Relaxed point defects in YLa4IrSb2 (Pnma)

Each is one defect in a periodic cell, named by the atoms that it adds and removes. Nearby atoms may have rearranged, and its site needn't be the most stable one. Unless it was free, the lattice is the bulk crystal's, which may come from another functional.

One La vacancy (Ir8La31Sb16Y8, net moment 0.9 μB), relaxed in r2SCAN:
63
Lattice="0 9.1477 -8.4529 0 0 16.9058 12.6352 0 0" pbc="T T T"
Sb 10.586 9.099 -7.847
La 7.163 8.762 -6.902
La 0.854 8.707 -5.782
La 10.09 6.836 -5.337
Sb 4.241 9.053 -4.808
Y 6.284 6.844 -3.84
Sb 8.395 4.486 -3.647
Ir 12.384 6.788 -3.448
La 2.605 6.849 -2.826
La 11.787 4.202 -2.635
La 5.473 4.202 -1.535
La 8.91 6.835 -1.356
La 8.825 2.291 -1.07
Ir 6.081 6.844 -0.67
Sb 2.122 4.485 -0.615
Y 0 6.753 -0.264
Sb 10.468 4.642 0.605
Sb 10.564 9.057 0.598
Ir 6.528 2.269 0.738
Y 0.095 2.498 0.659
La 3.73 6.803 1.155
La 3.711 2.314 1.403
La 7.143 4.937 1.572
La 7.131 8.772 1.55
La 0.773 8.894 2.726
La 10.009 2.23 2.887
La 10.131 6.881 3.137
Ir 0.142 2.018 3.605
Sb 4.213 9.062 3.646
Sb 4.279 4.636 3.7
Y 6.364 2.278 3.859
Y 6.298 6.85 4.64
Sb 8.395 0.043 4.827
Sb 8.473 4.493 4.802
Ir 12.28 7.104 5.151
La 2.519 2.234 5.279
La 12.046 4.332 5.286
La 2.541 6.863 5.541
La 11.798 0.219 5.821
La 5.474 0.345 6.924
La 5.49 4.202 6.906
La 8.988 6.884 7.051
La 8.873 2.29 7.341
Ir 6.119 6.873 7.736
Sb 2.092 4.493 7.799
Sb 2.063 0.052 7.897
Y 12.594 6.837 8.055
Y 0.013 2.325 8.779
Sb 10.553 4.647 8.993
Ir 6.542 2.281 9.16
La 3.789 6.864 9.521
La 3.707 2.292 9.81
La 7.17 4.947 9.981
La 0.833 4.944 11.13
La 10.023 2.301 11.287
Ir 0.251 2.333 11.923
Sb 4.229 4.654 12.085
Y 6.333 2.287 12.287
Sb 8.397 0.093 13.249
La 2.56 2.291 13.783
La 11.771 0.499 14.332
La 5.47 0.363 15.367
Sb 2.066 0.118 16.349

One Y vacancy (Ir8La32Sb16Y7, net moment 1.3 μB), relaxed in r2SCAN:
63
Lattice="0 9.1477 -8.4529 0 0 16.9058 12.6352 0 0" pbc="T T T"
Sb 10.508 9.019 -7.891
La 7.157 8.771 -6.925
La 0.779 8.957 -5.911
La 10.119 6.861 -5.312
Sb 4.219 9.095 -4.847
Y 6.293 6.892 -3.859
Sb 8.403 4.51 -3.632
Ir 12.411 6.863 -3.52
La 2.575 6.913 -2.904
La 11.829 4.192 -2.542
La 5.446 4.232 -1.569
La 8.918 6.892 -1.379
La 8.783 2.287 -1.085
Ir 6.113 6.883 -0.731
Sb 2.108 4.539 -0.642
Y 12.624 6.884 -0.391
Sb 10.508 4.702 0.562
Sb 10.561 9.085 0.618
Ir 6.484 2.287 0.666
La 3.791 6.84 1.071
La 3.647 2.287 1.297
La 7.157 4.951 1.528
La 7.172 8.778 1.55
La 0.779 4.765 2.542
La 10.151 2.287 2.748
La 0.816 8.736 2.734
La 10.119 6.861 3.141
Sb 4.219 4.627 3.606
Sb 4.241 9.05 3.623
Ir 0.181 2.287 3.832
Y 6.345 2.287 3.778
Y 6.293 6.83 4.594
Sb 8.413 0.118 4.777
Sb 8.413 4.456 4.777
Ir 12.411 6.859 4.933
La 2.565 2.287 5.366
La 2.575 6.808 5.549
La 11.793 0.333 5.8
La 11.793 4.241 5.8
La 5.481 0.386 6.881
La 5.481 4.188 6.881
La 8.918 6.829 7.074
La 8.857 2.287 7.382
Ir 6.113 6.838 7.722
Sb 2.093 0.08 7.905
Sb 2.093 4.494 7.905
Y 12.624 6.838 8.062
Y 0.047 2.287 8.91
Sb 10.561 4.637 9.071
Ir 6.547 2.287 9.159
La 3.791 6.881 9.524
La 3.753 2.287 9.813
La 7.172 4.944 10.003
La 0.816 4.985 11.187
La 10.08 2.287 11.392
Ir 0.212 2.287 12.122
Sb 4.241 4.672 12.076
Y 6.358 2.287 12.299
Sb 8.403 0.064 13.274
La 2.566 2.287 13.747
La 11.829 0.382 14.364
La 5.446 0.342 15.336
Sb 2.108 0.035 16.264

One Ir vacancy (Ir7La32Sb16Y8, net moment 3.6 μB), relaxed in r2SCAN:
63
Lattice="0 9.1477 -8.4529 0 0 16.9058 12.6352 0 0" pbc="T T T"
Sb 10.574 9.111 -7.842
La 7.172 8.778 -6.896
La 0.81 8.803 -5.749
La 10.123 6.894 -5.322
Sb 4.193 9.105 -4.821
Y 6.275 6.884 -3.841
Sb 8.397 4.502 -3.659
Ir 12.384 6.812 -3.456
La 2.573 6.903 -2.879
La 11.773 4.182 -2.691
La 5.474 4.22 -1.562
La 8.919 6.844 -1.37
La 8.83 2.287 -1.084
Ir 6.105 6.871 -0.731
Sb 2.11 4.513 -0.587
Y 12.617 6.827 -0.339
Y 0.043 2.287 0.17
Sb 10.574 4.611 0.611
Sb 10.548 9.05 0.586
Ir 6.565 2.287 0.708
La 3.804 6.859 1.096
La 3.769 2.287 1.302
La 7.168 8.771 1.545
La 7.172 4.943 1.557
La 0.81 4.918 2.704
La 0.848 8.768 2.667
La 10.061 2.287 2.91
La 10.123 6.827 3.131
Sb 4.193 4.616 3.632
Sb 4.226 9.062 3.648
Y 6.34 2.287 3.849
Y 6.275 6.837 4.612
Sb 8.397 0.087 4.81
Sb 8.397 4.486 4.81
Ir 12.384 6.91 4.997
La 2.492 2.287 5.375
La 2.573 6.819 5.574
La 11.777 0.259 5.812
La 11.777 4.315 5.812
La 5.473 0.391 6.905
La 5.473 4.183 6.905
La 8.919 6.878 7.083
La 8.866 2.287 7.351
Ir 6.105 6.85 7.722
Sb 2.084 0.075 7.885
Sb 2.084 4.499 7.885
Y 12.617 6.895 8.114
Y 0.021 2.287 8.818
Sb 10.548 4.672 9.039
Ir 6.548 2.287 9.18
La 3.804 6.863 9.549
La 3.722 2.287 9.818
La 7.168 4.95 9.997
La 0.848 4.954 11.12
La 10.042 2.287 11.292
Ir 0.228 2.287 11.909
Sb 4.226 4.659 12.101
Y 6.341 2.287 12.281
Sb 8.397 0.072 13.247
La 2.51 2.287 13.765
La 11.773 0.391 14.215
La 5.474 0.354 15.344
Sb 2.11 0.061 16.319

One Sb vacancy (Ir8La32Sb15Y8, net moment 2.4 μB), relaxed in r2SCAN:
63
Lattice="0 9.1477 -8.4529 0 0 16.9058 12.6352 0 0" pbc="T T T"
Sb 10.551 9.068 -7.876
La 7.169 8.769 -6.906
La 0.864 8.772 -5.754
La 10.142 6.87 -5.304
Sb 4.23 9.069 -4.801
Y 6.283 6.851 -3.852
Sb 8.407 4.503 -3.646
Ir 12.453 6.901 -3.466
La 2.619 6.868 -2.81
La 11.8 4.212 -2.664
La 5.461 4.199 -1.548
La 8.9 6.875 -1.359
La 8.835 2.291 -1.09
Ir 6.062 6.872 -0.727
Sb 2.082 4.491 -0.581
Y 12.609 6.881 -0.391
Y 0.029 2.288 0.387
Sb 10.551 4.669 0.57
Sb 10.58 9.08 0.575
Ir 6.533 2.289 0.715
La 3.802 6.842 1.096
La 3.717 2.287 1.372
La 7.15 4.959 1.55
La 7.145 8.768 1.551
La 0.854 4.966 2.676
La 0.845 8.749 2.692
La 10.045 2.3 2.848
La 10.112 6.868 3.133
Ir 0.227 2.298 3.503
Sb 4.223 9.062 3.643
Sb 4.223 4.649 3.652
Y 6.345 2.293 3.819
Y 6.286 6.858 4.621
Sb 8.397 0.078 4.789
Sb 8.404 4.494 4.804
Ir 12.413 6.871 4.95
La 2.499 2.279 5.305
La 2.591 6.856 5.607
La 11.719 0.408 5.746
La 11.786 4.199 5.785
La 5.532 0.388 6.877
La 5.457 4.188 6.898
La 8.914 6.859 7.083
La 8.832 2.293 7.365
Ir 6.094 6.851 7.734
Sb 2.088 4.47 7.879
Y 12.614 6.854 8.079
Y 0.04 2.284 8.86
Sb 10.558 4.649 9.044
Ir 6.52 2.279 9.164
La 3.797 6.853 9.543
La 3.727 2.26 9.803
La 7.166 4.947 9.996
La 0.869 4.938 11.151
La 10.05 2.285 11.32
Ir 0.231 2.275 11.952
Sb 4.216 4.647 12.095
Y 6.338 2.291 12.286
Sb 8.398 0.081 13.26
La 2.525 2.284 13.771
La 11.79 0.375 14.233
La 5.466 0.371 15.359
Sb 2.084 0.075 16.334
